Relaxed structures from a DFT study of the reaction C-H* + Hf(NMe2)4 → C-Hf(NMe2)3* + HNMe2 (ligand exchange on a hydrogen-ended surface) on diamond(111), with one H on each top C atom

They can include metastable forms and reference structures, such as a clean host or a free molecule. Learned potentials proposed many of the starting structures, and made any amorphous part.

A slab (C102H49HfN3), relaxed in r2SCAN+rVV10 with the first 48 atoms held:
155
Lattice="10.0616 0 0 -5.0308 8.7136 0 0 0 27.5" pbc="T T F"
H 1.258 0.726 6
H 3.773 0.726 6
H 6.288 0.726 6
H 8.804 0.726 6
H 0 2.905 6
H 2.515 2.905 6
H 5.031 2.905 6
H 7.546 2.905 6
H -1.258 5.083 6
H 1.258 5.083 6
H 3.773 5.083 6
H 6.288 5.083 6
H -2.515 7.261 6
H 0 7.261 6
H 2.515 7.261 6
H 5.031 7.261 6
C 1.258 0.726 7.101
C 3.773 0.726 7.101
C 6.288 0.726 7.101
C 8.804 0.726 7.101
C 0 2.905 7.101
C 2.515 2.905 7.101
C 5.031 2.905 7.101
C 7.546 2.905 7.101
C -1.258 5.083 7.101
C 1.258 5.083 7.101
C 3.773 5.083 7.101
C 6.288 5.083 7.101
C -2.515 7.261 7.101
C 0 7.261 7.101
C 2.515 7.261 7.101
C 5.031 7.261 7.101
C 0 0 7.614
C 2.515 0 7.614
C 5.031 0 7.614
C 7.546 0 7.614
C -1.258 2.178 7.614
C 1.258 2.178 7.614
C 3.773 2.178 7.614
C 6.288 2.178 7.614
C -2.515 4.357 7.614
C 0 4.357 7.614
C 2.515 4.357 7.614
C 5.031 4.357 7.614
C -3.773 6.535 7.614
C -1.258 6.535 7.614
C 1.258 6.535 7.614
C 3.773 6.535 7.614
C 0.002 0.001 9.157
C 2.514 0.001 9.159
C 5.031 0 9.154
C 7.546 0.001 9.153
C -1.256 2.177 9.156
C 1.258 2.176 9.159
C 3.771 2.177 9.157
C 6.289 2.179 9.152
C -2.515 4.357 9.154
C 0 4.356 9.155
C 2.515 4.356 9.155
C 5.031 4.356 9.154
C -3.773 6.537 9.157
C -1.258 6.536 9.154
C 1.258 6.535 9.153
C 3.773 6.536 9.153
C 0.003 1.45 9.674
C 2.512 1.45 9.678
C 5.031 1.453 9.665
C 7.546 1.453 9.664
C -1.258 3.63 9.666
C 1.258 3.629 9.668
C 3.773 3.63 9.666
C 6.289 3.631 9.665
C -2.516 5.809 9.665
C 0 5.809 9.666
C 2.516 5.81 9.664
C 5.031 5.808 9.664
C -3.773 7.992 9.676
C -1.258 7.988 9.667
C 1.258 7.988 9.665
C 3.773 7.988 9.665
C 0.008 1.444 11.228
C 2.507 1.446 11.237
C 5.032 1.453 11.208
C 7.545 1.453 11.209
C -1.259 3.631 11.213
C 1.259 3.631 11.218
C 3.774 3.631 11.214
C 6.288 3.631 11.214
C -2.515 5.809 11.209
C 0 5.81 11.212
C 2.517 5.811 11.208
C 5.031 5.808 11.208
C -3.774 7.997 11.234
C -1.258 7.988 11.213
C 1.258 7.988 11.211
C 3.773 7.988 11.211
C 3.779 0.728 11.698
C 6.288 0.727 11.696
C 8.799 0.729 11.695
C -0.003 2.901 11.694
C 2.518 2.905 11.703
C 5.031 2.904 11.699
C 7.545 2.904 11.699
C -1.258 5.083 11.698
C 1.26 5.087 11.696
C 3.774 5.083 11.697
C 6.289 5.083 11.697
C -2.516 7.258 11.698
C 0 7.263 11.698
C 2.516 7.262 11.697
C 5.031 7.257 11.694
C 1.254 0.726 11.791
H 3.8 0.715 12.797
H 6.289 0.729 12.802
H 8.778 0.72 12.8
H -0.02 2.902 12.802
H 2.526 2.931 12.815
H 5.032 2.9 12.805
H 7.545 2.901 12.805
H -1.266 5.088 12.803
H 1.277 5.106 12.796
H 3.773 5.084 12.802
H 6.289 5.084 12.803
H -2.498 7.245 12.8
H 5.01 7.247 12.792
H 0.003 7.265 12.803
H 2.515 7.262 12.802
Hf 1.206 0.801 14.199
H 0.295 4.192 14.181
H 5.48 6.452 14.761
H 3.722 6.552 14.798
H 4.927 0.644 14.881
H -0.83 7.027 14.894
H -2.549 6.641 14.985
N 4.713 8.408 14.98
N -2.114 8.704 14.955
H 2.617 8.678 15.01
H 3.735 1.931 15.114
C 0.531 3.898 15.199
C 4.643 6.983 15.22
N 0.971 2.526 15.272
C -1.79 7.346 15.329
C 3.974 0.894 15.373
H 8.594 1.423 15.356
C 8.555 0.342 15.509
H 1.297 4.592 15.581
H -0.374 4.057 15.808
H 4.649 6.753 16.297
H -1.703 7.237 16.422
H 4.142 0.85 16.46
H 8.436 0.154 16.587
C 1.193 2.185 16.677
H 1.506 1.143 16.795
H 1.972 2.82 17.122
H 0.273 2.322 17.265

A slab (C102H49HfN3), relaxed in r2SCAN+rVV10 with the first 48 atoms held:
155
Lattice="10.0616 0 0 -5.0308 8.7136 0 0 0 27.5" pbc="T T F"
H 1.258 0.726 6
H 3.773 0.726 6
H 6.288 0.726 6
H 8.804 0.726 6
H 0 2.905 6
H 2.515 2.905 6
H 5.031 2.905 6
H 7.546 2.905 6
H -1.258 5.083 6
H 1.258 5.083 6
H 3.773 5.083 6
H 6.288 5.083 6
H -2.515 7.261 6
H 0 7.261 6
H 2.515 7.261 6
H 5.031 7.261 6
C 1.258 0.726 7.101
C 3.773 0.726 7.101
C 6.288 0.726 7.101
C 8.804 0.726 7.101
C 0 2.905 7.101
C 2.515 2.905 7.101
C 5.031 2.905 7.101
C 7.546 2.905 7.101
C -1.258 5.083 7.101
C 1.258 5.083 7.101
C 3.773 5.083 7.101
C 6.288 5.083 7.101
C -2.515 7.261 7.101
C 0 7.261 7.101
C 2.515 7.261 7.101
C 5.031 7.261 7.101
C 0 0 7.614
C 2.515 0 7.614
C 5.031 0 7.614
C 7.546 0 7.614
C -1.258 2.178 7.614
C 1.258 2.178 7.614
C 3.773 2.178 7.614
C 6.288 2.178 7.614
C -2.515 4.357 7.614
C 0 4.357 7.614
C 2.515 4.357 7.614
C 5.031 4.357 7.614
C -3.773 6.535 7.614
C -1.258 6.535 7.614
C 1.258 6.535 7.614
C 3.773 6.535 7.614
C 0.002 0.001 9.159
C 2.513 0.001 9.159
C 5.03 0 9.154
C 7.547 0 9.153
C -1.255 2.177 9.157
C 1.258 2.176 9.159
C 3.771 2.177 9.157
C 6.289 2.178 9.152
C -2.515 4.357 9.152
C 0 4.357 9.154
C 2.515 4.356 9.153
C 5.031 4.357 9.152
C -3.773 6.538 9.157
C -1.258 6.535 9.153
C 1.258 6.535 9.154
C 3.773 6.536 9.154
C 0.004 1.449 9.678
C 2.511 1.45 9.678
C 5.031 1.453 9.665
C 7.547 1.452 9.664
C -1.258 3.631 9.664
C 1.259 3.63 9.666
C 3.773 3.63 9.664
C 6.289 3.631 9.662
C -2.516 5.81 9.664
C 0 5.809 9.666
C 2.515 5.809 9.666
C 5.031 5.808 9.665
C -3.773 7.992 9.678
C -1.259 7.987 9.666
C 1.258 7.987 9.666
C 3.773 7.989 9.666
C 0.01 1.447 11.24
C 2.506 1.446 11.24
C 5.032 1.452 11.209
C 7.546 1.453 11.21
C -1.258 3.632 11.209
C 1.258 3.631 11.211
C 3.774 3.631 11.21
C 6.288 3.631 11.206
C -2.516 5.809 11.21
C 0 5.81 11.213
C 2.515 5.809 11.213
C 5.03 5.808 11.209
C -3.774 7.999 11.239
C -1.258 7.987 11.211
C 1.258 7.987 11.213
C 3.773 7.988 11.211
C 3.777 0.726 11.695
C 6.29 0.727 11.696
C 8.801 0.728 11.699
C -0.002 2.908 11.695
C 2.519 2.906 11.699
C 5.032 2.905 11.694
C 7.545 2.906 11.694
C -1.259 5.084 11.696
C 1.257 5.083 11.699
C 3.773 5.081 11.696
C 6.289 5.081 11.694
C -2.516 7.258 11.699
C 0 7.262 11.699
C 2.516 7.261 11.699
C 5.029 7.258 11.695
C 1.257 0.726 11.803
H 3.795 0.702 12.791
H 6.295 0.728 12.801
H 8.775 0.712 12.809
H 0.009 2.935 12.792
H 2.518 2.936 12.809
H 5.04 2.913 12.798
H 7.535 2.909 12.798
H -1.262 5.088 12.801
H 1.257 5.081 12.805
H 3.771 5.077 12.801
H 6.291 5.07 12.798
H -2.489 7.244 12.809
H -0.002 7.263 12.805
H 2.518 7.261 12.805
H 5 7.255 12.791
Hf 1.252 0.725 14.265
H 3.975 2.115 14.54
H 6.131 6.388 14.533
H -1.316 2.365 14.551
H 5.084 0.753 14.67
H -0.709 4.014 14.67
H 4.398 6.103 14.662
N 3.062 0.288 15.09
C 4.183 1.207 15.111
N 0.725 2.513 15.084
C -0.637 3.01 15.114
C 5.24 6.657 15.105
N 5.001 8.086 15.09
H 1.634 4.418 15.237
H -0.793 7.25 15.268
H 2.895 7.948 15.259
H 2.614 3.07 15.839
C 1.597 3.451 15.764
C -1.605 7.783 15.788
C 3.762 8.375 15.788
H 8.632 0.732 15.892
H -2.452 7.105 15.876
H 4.434 1.504 16.141
H -1.012 3.078 16.147
H 5.373 6.286 16.133
H 1.243 3.651 16.785
H 3.771 7.942 16.799
H -1.251 8.002 16.805

A slab (C102H49HfN3), relaxed in r2SCAN+rVV10 with the first 48 atoms held:
155
Lattice="10.0616 0 0 -5.0308 8.7136 0 0 0 27.5" pbc="T T F"
H 1.258 0.726 6
H 3.773 0.726 6
H 6.288 0.726 6
H 8.804 0.726 6
H 0 2.904 6
H 2.515 2.904 6
H 5.031 2.904 6
H 7.546 2.904 6
H -1.258 5.083 6
H 1.258 5.083 6
H 3.773 5.083 6
H 6.288 5.083 6
H -2.515 7.261 6
H 0 7.261 6
H 2.515 7.261 6
H 5.031 7.261 6
C 1.258 0.726 7.101
C 3.773 0.726 7.101
C 6.288 0.726 7.101
C 8.804 0.726 7.101
C 0 2.904 7.101
C 2.515 2.904 7.101
C 5.031 2.904 7.101
C 7.546 2.904 7.101
C -1.258 5.083 7.101
C 1.258 5.083 7.101
C 3.773 5.083 7.101
C 6.288 5.083 7.101
C -2.515 7.261 7.101
C 0 7.261 7.101
C 2.515 7.261 7.101
C 5.031 7.261 7.101
C 0 0 7.614
C 2.515 0 7.614
C 5.031 0 7.614
C 7.546 0 7.614
C -1.258 2.178 7.614
C 1.258 2.178 7.614
C 3.773 2.178 7.614
C 6.288 2.178 7.614
C -2.515 4.357 7.614
C 0 4.357 7.614
C 2.515 4.357 7.614
C 5.031 4.357 7.614
C -3.773 6.535 7.614
C -1.258 6.535 7.614
C 1.258 6.535 7.614
C 3.773 6.535 7.614
C 0.002 0.001 9.159
C 2.513 0.001 9.159
C 5.03 0 9.153
C 7.547 0 9.153
C -1.255 2.177 9.157
C 1.258 2.176 9.159
C 3.771 2.177 9.157
C 6.289 2.178 9.153
C -2.516 4.357 9.153
C 0 4.356 9.153
C 2.515 4.356 9.153
C 5.031 4.356 9.153
C -3.773 6.538 9.157
C -1.258 6.536 9.153
C 1.258 6.535 9.152
C 3.773 6.535 9.153
C 0.004 1.449 9.677
C 2.511 1.45 9.677
C 5.031 1.453 9.664
C 7.547 1.452 9.664
C -1.259 3.631 9.664
C 1.258 3.63 9.667
C 3.773 3.629 9.664
C 6.288 3.631 9.665
C -2.516 5.81 9.664
C 0 5.809 9.664
C 2.516 5.809 9.664
C 5.031 5.808 9.664
C -3.772 7.992 9.677
C -1.259 7.987 9.667
C 1.258 7.988 9.664
C 3.774 7.988 9.667
C 0.01 1.447 11.237
C 2.506 1.446 11.237
C 5.032 1.452 11.207
C 7.546 1.453 11.211
C -1.259 3.632 11.207
C 1.257 3.631 11.214
C 3.774 3.63 11.211
C 6.288 3.631 11.213
C -2.516 5.809 11.211
C 0 5.809 11.208
C 2.515 5.809 11.209
C 5.03 5.807 11.207
C -3.774 7.999 11.237
C -1.258 7.988 11.214
C 1.258 7.987 11.209
C 3.773 7.987 11.214
C 3.778 0.729 11.695
C 6.29 0.727 11.694
C 8.802 0.728 11.699
C -0.005 2.907 11.695
C 2.518 2.906 11.699
C 5.031 2.904 11.697
C 7.547 2.905 11.697
C -1.259 5.083 11.694
C 1.258 5.085 11.695
C 3.773 5.081 11.694
C 6.288 5.083 11.697
C -2.516 7.259 11.699
C 0.002 7.26 11.695
C 2.514 7.26 11.695
C 5.031 7.256 11.695
C 1.257 0.726 11.8
H 3.796 0.741 12.792
H 6.293 0.728 12.799
H 8.778 0.733 12.809
H -0.025 2.917 12.792
H 2.535 2.923 12.809
H 5.03 2.901 12.804
H 7.55 2.906 12.804
H -1.262 5.086 12.799
H 1.259 5.098 12.798
H 3.773 5.077 12.799
H 6.286 5.085 12.804
H -2.509 7.235 12.809
H 5.032 7.234 12.792
H 0.013 7.252 12.799
H 2.502 7.255 12.798
Hf 1.256 0.726 14.266
H 1.269 3.76 14.519
H -1.153 7.912 14.523
H 3.653 7.938 14.524
H 5.066 0.493 14.646
H 4.176 6.259 14.646
H -0.445 4.145 14.652
C 4.147 0.089 15.097
N 3.08 1.07 15.097
N 0.047 2.135 15.099
C 0.366 3.549 15.097
C 4.288 7.257 15.097
N -4.389 7.687 15.097
H 8.022 2.411 15.313
H 4.355 2.746 15.296
H 6.475 5.741 15.297
C 8.869 1.919 15.819
C 3.513 2.256 15.811
C -3.581 6.717 15.809
H 8.638 0.859 15.91
H 2.707 2.98 15.908
H -2.547 7.046 15.898
H 0.525 3.922 16.121
H 3.889 7.203 16.122
H -0.637 8.485 16.121
H 3.856 2.002 16.824
H -1.136 2.335 16.835
H 6.096 6.553 16.826

A slab (C104H56HfN4), relaxed in r2SCAN+rVV10 with the first 48 atoms held:
165
Lattice="10.0616 0 0 -5.0308 8.7136 0 0 0 27.5" pbc="T T F"
H 1.258 0.726 6
H 3.773 0.726 6
H 6.288 0.726 6
H 8.804 0.726 6
H 0 2.905 6
H 2.515 2.905 6
H 5.031 2.905 6
H 7.546 2.905 6
H -1.258 5.083 6
H 1.258 5.083 6
H 3.773 5.083 6
H 6.288 5.083 6
H -2.515 7.261 6
H 0 7.261 6
H 2.515 7.261 6
H 5.031 7.261 6
C 1.258 0.726 7.101
C 3.773 0.726 7.101
C 6.288 0.726 7.101
C 8.804 0.726 7.101
C 0 2.905 7.101
C 2.515 2.905 7.101
C 5.031 2.905 7.101
C 7.546 2.905 7.101
C -1.258 5.083 7.101
C 1.258 5.083 7.101
C 3.773 5.083 7.101
C 6.288 5.083 7.101
C -2.515 7.261 7.101
C 0 7.261 7.101
C 2.515 7.261 7.101
C 5.031 7.261 7.101
C 0 0 7.614
C 2.515 0 7.614
C 5.031 0 7.614
C 7.546 0 7.614
C -1.258 2.178 7.614
C 1.258 2.178 7.614
C 3.773 2.178 7.614
C 6.288 2.178 7.614
C -2.515 4.357 7.614
C 0 4.357 7.614
C 2.515 4.357 7.614
C 5.031 4.357 7.614
C -3.773 6.535 7.614
C -1.258 6.535 7.614
C 1.258 6.535 7.614
C 3.773 6.535 7.614
C 0 0 9.155
C 2.515 0 9.155
C 5.031 0 9.155
C 7.546 0 9.155
C -1.258 2.178 9.155
C 1.258 2.179 9.155
C 3.773 2.179 9.155
C 6.288 2.178 9.155
C -2.515 4.357 9.155
C 0 4.357 9.155
C 2.515 4.357 9.155
C 5.031 4.357 9.155
C -3.773 6.535 9.155
C -1.258 6.535 9.155
C 1.258 6.535 9.155
C 3.773 6.535 9.155
C 0 1.452 9.668
C 2.515 1.453 9.667
C 5.031 1.452 9.667
C 7.546 1.452 9.667
C -1.258 3.631 9.667
C 1.258 3.631 9.667
C 3.773 3.631 9.668
C 6.289 3.631 9.667
C -2.515 5.809 9.667
C 0 5.809 9.668
C 2.515 5.809 9.668
C 5.031 5.809 9.668
C -3.773 7.988 9.667
C -1.258 7.987 9.667
C 1.257 7.988 9.667
C 3.773 7.987 9.667
C 0 1.453 11.217
C 2.515 1.453 11.214
C 5.031 1.453 11.215
C 7.546 1.452 11.215
C -1.258 3.631 11.214
C 1.258 3.631 11.214
C 3.773 3.631 11.215
C 6.289 3.631 11.215
C -2.516 5.809 11.213
C 0 5.809 11.216
C 2.515 5.809 11.216
C 5.031 5.809 11.216
C -3.773 7.987 11.215
C -1.258 7.988 11.215
C 1.257 7.988 11.215
C 3.773 7.987 11.214
C 1.259 0.726 11.703
C 3.772 0.727 11.701
C 6.288 0.726 11.702
C 8.803 0.726 11.701
C 0.001 2.906 11.701
C 2.515 2.905 11.704
C 5.031 2.905 11.702
C 7.546 2.905 11.702
C -1.259 5.083 11.702
C 1.258 5.082 11.703
C 3.774 5.083 11.702
C 6.289 5.083 11.702
C -2.516 7.26 11.701
C 0 7.262 11.703
C 2.515 7.262 11.702
C 5.031 7.262 11.702
H 1.267 0.724 12.807
H 3.769 0.732 12.804
H 6.29 0.725 12.807
H 8.798 0.721 12.803
H 0.003 2.916 12.806
H 2.514 2.903 12.809
H 5.03 2.907 12.806
H 7.547 2.905 12.807
H -1.262 5.081 12.806
H 1.259 5.074 12.806
H 3.775 5.08 12.806
H 6.292 5.083 12.807
H -2.518 7.256 12.804
H 0 7.265 12.808
H 2.515 7.265 12.806
H 5.03 7.263 12.808
H -0.002 1.564 14.639
H -1.84 8.296 14.628
H 0.058 5.65 14.671
H 2.53 5.752 14.688
H 4.773 1.5 14.756
H 8.381 1.789 15.14
H 9.155 0.197 15.298
C -0.739 1.281 15.407
H -3.3 8.323 15.631
C -2.242 8.597 15.608
H -0.762 4.482 15.723
C 0.099 5.153 15.653
C 2.481 5.302 15.691
N 2.963 1.3 15.848
C 4.358 1.678 15.76
N 1.337 4.427 15.838
H 3.418 4.757 15.848
H 4.496 2.74 15.986
H -0.025 5.944 16.412
H 2.457 6.131 16.417
H -1.721 7.987 16.364
H 4.978 1.108 16.471
Hf 1.539 2.55 16.633
N -0.268 1.641 16.727
H 7.891 1.814 17.631
H 8.639 0.217 17.779
C 8.854 1.297 17.767
N 2.16 2.893 18.533
H 3.166 1.058 18.718
H -0.807 1.574 18.742
H 1.308 4.807 18.681
C 2.965 1.962 19.298
C 1.899 4.109 19.278
H 3.934 2.402 19.582
H 2.833 4.617 19.564
H 2.461 1.661 20.228
H 1.346 3.903 20.206

A slab (C104H56HfN4), relaxed in r2SCAN+rVV10 with the first 48 atoms held:
165
Lattice="10.0616 0 0 -5.0308 8.7136 0 0 0 27.5" pbc="T T F"
H 1.258 0.726 6
H 3.773 0.726 6
H 6.288 0.726 6
H 8.804 0.726 6
H 0 2.905 6
H 2.515 2.905 6
H 5.031 2.905 6
H 7.546 2.905 6
H -1.258 5.083 6
H 1.258 5.083 6
H 3.773 5.083 6
H 6.288 5.083 6
H -2.515 7.261 6
H 0 7.261 6
H 2.515 7.261 6
H 5.031 7.261 6
C 1.258 0.726 7.101
C 3.773 0.726 7.101
C 6.288 0.726 7.101
C 8.804 0.726 7.101
C 0 2.905 7.101
C 2.515 2.905 7.101
C 5.031 2.905 7.101
C 7.546 2.905 7.101
C -1.258 5.083 7.101
C 1.258 5.083 7.101
C 3.773 5.083 7.101
C 6.288 5.083 7.101
C -2.515 7.261 7.101
C 0 7.261 7.101
C 2.515 7.261 7.101
C 5.031 7.261 7.101
C 0 0 7.614
C 2.515 0 7.614
C 5.031 0 7.614
C 7.546 0 7.614
C -1.258 2.178 7.614
C 1.258 2.178 7.614
C 3.773 2.178 7.614
C 6.288 2.178 7.614
C -2.515 4.357 7.614
C 0 4.357 7.614
C 2.515 4.357 7.614
C 5.031 4.357 7.614
C -3.773 6.535 7.614
C -1.258 6.535 7.614
C 1.258 6.535 7.614
C 3.773 6.535 7.614
C 0 0 9.155
C 2.515 0 9.155
C 5.031 0 9.155
C 7.546 0 9.155
C -1.258 2.178 9.155
C 1.258 2.178 9.155
C 3.773 2.179 9.155
C 6.288 2.179 9.155
C -2.516 4.357 9.155
C 0 4.357 9.155
C 2.516 4.357 9.155
C 5.031 4.357 9.155
C -3.773 6.535 9.155
C -1.258 6.535 9.155
C 1.258 6.535 9.155
C 3.773 6.535 9.155
C 0 1.452 9.667
C 2.515 1.452 9.668
C 5.031 1.453 9.667
C 7.546 1.452 9.667
C -1.258 3.63 9.668
C 1.258 3.631 9.668
C 3.773 3.631 9.668
C 6.288 3.631 9.668
C -2.516 5.809 9.668
C 0 5.809 9.667
C 2.516 5.809 9.668
C 5.031 5.809 9.668
C -3.773 7.987 9.667
C -1.258 7.987 9.667
C 1.257 7.988 9.667
C 3.773 7.988 9.668
C 0 1.452 11.215
C 2.516 1.452 11.216
C 5.031 1.453 11.215
C 7.546 1.452 11.215
C -1.258 3.631 11.216
C 1.258 3.631 11.215
C 3.774 3.631 11.215
C 6.288 3.631 11.215
C -2.516 5.809 11.215
C 0 5.809 11.213
C 2.516 5.809 11.216
C 5.031 5.808 11.215
C -3.773 7.987 11.214
C -1.258 7.987 11.214
C 1.257 7.988 11.213
C 3.773 7.987 11.216
C 1.257 0.725 11.701
C 3.774 0.725 11.7
C 6.288 0.726 11.701
C 8.804 0.726 11.702
C 0 2.904 11.702
C 2.516 2.906 11.703
C 5.031 2.905 11.704
C 7.545 2.904 11.703
C -1.257 5.084 11.7
C 1.258 5.083 11.702
C 3.774 5.083 11.703
C 6.288 5.082 11.704
C -2.515 7.261 11.702
C 0 7.261 11.7
C 2.514 7.262 11.7
C 5.032 7.26 11.702
H 1.252 0.722 12.806
H 3.778 0.722 12.802
H 6.288 0.726 12.807
H 8.804 0.729 12.807
H 0.003 2.902 12.807
H 2.52 2.913 12.808
H 5.032 2.907 12.809
H 7.534 2.902 12.806
H -1.254 5.09 12.802
H 1.257 5.083 12.807
H 3.778 5.08 12.809
H 6.285 5.081 12.809
H -2.517 7.262 12.807
H 0 7.261 12.806
H 2.509 7.264 12.802
H 5.039 7.254 12.806
H 2.52 1.48 14.59
H -1.495 3.73 14.559
H 3.91 7.708 14.648
H 2.873 6.3 14.885
H 4.176 1.211 15.143
H 7.415 1.554 15.08
H 1.428 3.692 15.109
H -2.274 5.235 15.059
C 3.213 1.64 15.43
C -2.057 4.211 15.372
C 3.614 6.937 15.375
H -3.841 7.674 15.595
N 3.346 3.042 15.749
N 6.788 3.494 15.673
N 4.75 6.164 15.818
C 7.051 2.099 15.966
C 2.056 3.65 16.013
Hf 4.959 4.176 16.249
H -1.379 4.252 16.243
H 3.12 7.461 16.21
H 2.82 1.065 16.284
H 6.142 1.591 16.311
H 2.169 4.679 16.377
C 5.78 7.024 16.369
H 7.806 1.983 16.76
H 1.492 3.095 16.78
H -3.462 6.436 16.8
H 5.392 7.674 17.168
N 5.108 4.012 18.281
H 7.175 4.391 18.32
H 3.081 3.583 18.631
C 6.339 4.237 19.007
C 4.006 3.759 19.183
H 6.593 3.377 19.647
H 6.277 5.119 19.664
H 4.191 2.872 19.809
H 3.832 4.604 19.868

A slab (C104H56HfN4), relaxed in r2SCAN+rVV10 with the first 48 atoms held:
165
Lattice="10.0616 0 0 -5.0308 8.7136 0 0 0 27.5" pbc="T T F"
H 1.258 0.726 6
H 3.773 0.726 6
H 6.288 0.726 6
H 8.804 0.726 6
H 0 2.905 6
H 2.515 2.905 6
H 5.031 2.905 6
H 7.546 2.905 6
H -1.258 5.083 6
H 1.258 5.083 6
H 3.773 5.083 6
H 6.288 5.083 6
H -2.515 7.261 6
H 0 7.261 6
H 2.515 7.261 6
H 5.031 7.261 6
C 1.258 0.726 7.101
C 3.773 0.726 7.101
C 6.288 0.726 7.101
C 8.804 0.726 7.101
C 0 2.905 7.101
C 2.515 2.905 7.101
C 5.031 2.905 7.101
C 7.546 2.905 7.101
C -1.258 5.083 7.101
C 1.258 5.083 7.101
C 3.773 5.083 7.101
C 6.288 5.083 7.101
C -2.515 7.261 7.101
C 0 7.261 7.101
C 2.515 7.261 7.101
C 5.031 7.261 7.101
C 0 0 7.614
C 2.515 0 7.614
C 5.031 0 7.614
C 7.546 0 7.614
C -1.258 2.178 7.614
C 1.258 2.178 7.614
C 3.773 2.178 7.614
C 6.288 2.178 7.614
C -2.515 4.357 7.614
C 0 4.357 7.614
C 2.515 4.357 7.614
C 5.031 4.357 7.614
C -3.773 6.535 7.614
C -1.258 6.535 7.614
C 1.258 6.535 7.614
C 3.773 6.535 7.614
C 0 0 9.155
C 2.515 0 9.155
C 5.031 0 9.155
C 7.546 0 9.155
C -1.258 2.179 9.155
C 1.258 2.178 9.155
C 3.773 2.178 9.155
C 6.289 2.179 9.155
C -2.515 4.357 9.155
C 0 4.357 9.155
C 2.515 4.357 9.155
C 5.031 4.357 9.155
C -3.773 6.535 9.155
C -1.258 6.535 9.155
C 1.258 6.535 9.155
C 3.773 6.535 9.155
C 0 1.452 9.667
C 2.515 1.452 9.668
C 5.031 1.452 9.667
C 7.546 1.452 9.668
C -1.258 3.631 9.668
C 1.257 3.631 9.667
C 3.773 3.631 9.667
C 6.289 3.631 9.668
C -2.515 5.809 9.668
C 0 5.809 9.668
C 2.515 5.809 9.667
C 5.031 5.809 9.668
C -3.773 7.987 9.667
C -1.258 7.988 9.667
C 1.258 7.987 9.666
C 3.773 7.988 9.668
C 0 1.453 11.214
C 2.515 1.452 11.215
C 5.031 1.452 11.215
C 7.547 1.453 11.215
C -1.258 3.63 11.215
C 1.257 3.63 11.214
C 3.773 3.631 11.214
C 6.289 3.631 11.216
C -2.515 5.809 11.216
C 0 5.809 11.216
C 2.515 5.809 11.216
C 5.031 5.809 11.216
C -3.773 7.987 11.214
C -1.258 7.988 11.214
C 1.258 7.987 11.212
C 3.773 7.988 11.216
C 1.257 0.726 11.7
C 3.773 0.726 11.701
C 6.289 0.725 11.699
C 8.804 0.727 11.703
C 0 2.904 11.703
C 2.515 2.905 11.701
C 5.03 2.905 11.701
C 7.547 2.904 11.704
C -1.258 5.082 11.705
C 1.258 5.082 11.702
C 3.773 5.083 11.702
C 6.289 5.083 11.703
C -2.516 7.262 11.701
C 0.001 7.262 11.699
C 2.515 7.262 11.701
C 5.031 7.262 11.702
H 1.252 0.724 12.802
H 3.776 0.724 12.807
H 6.291 0.719 12.803
H 8.804 0.732 12.808
H 0.002 2.903 12.809
H 2.512 2.91 12.805
H 5.025 2.908 12.805
H 7.553 2.904 12.808
H -1.261 5.078 12.809
H 1.26 5.077 12.807
H 3.773 5.082 12.807
H 6.29 5.083 12.808
H -2.518 7.263 12.806
H 0.005 7.268 12.801
H 2.512 7.263 12.807
H 5.032 7.263 12.808
H 2.398 1.527 14.608
H 6.043 1.922 14.585
H -1.11 6.87 14.713
H 0.373 5.92 14.844
H 7.708 0.098 15.088
H 2.732 3.967 15.133
H 0.955 0.721 15.232
H 6.36 3.544 15.212
C -0.478 6.303 15.413
C 1.728 1.453 15.478
C 6.423 2.479 15.453
N 7.781 2.105 15.773
N 1.144 2.731 15.812
C 7.905 0.68 16.002
C 2.165 3.735 16.048
N -1.217 5.228 16.03
H -3.099 6.201 16.023
H -0.096 7.025 16.155
H 8.915 0.422 16.342
H 2.328 1.051 16.31
H 5.733 2.272 16.289
Hf -0.735 3.276 16.384
H 1.721 4.676 16.4
C -2.389 5.73 16.722
H 7.204 0.329 16.776
H 2.89 3.411 16.811
H 7.137 4.92 17.231
H -2.129 6.479 17.485
N -0.789 2.987 18.406
H 7.198 2.665 18.478
H 1.277 3.218 18.712
C 8.054 2.761 19.152
C 0.36 3.055 19.283
H 8.11 1.836 19.747
H 0.489 2.123 19.855
H 7.84 3.582 19.854
H 0.27 3.873 20.015
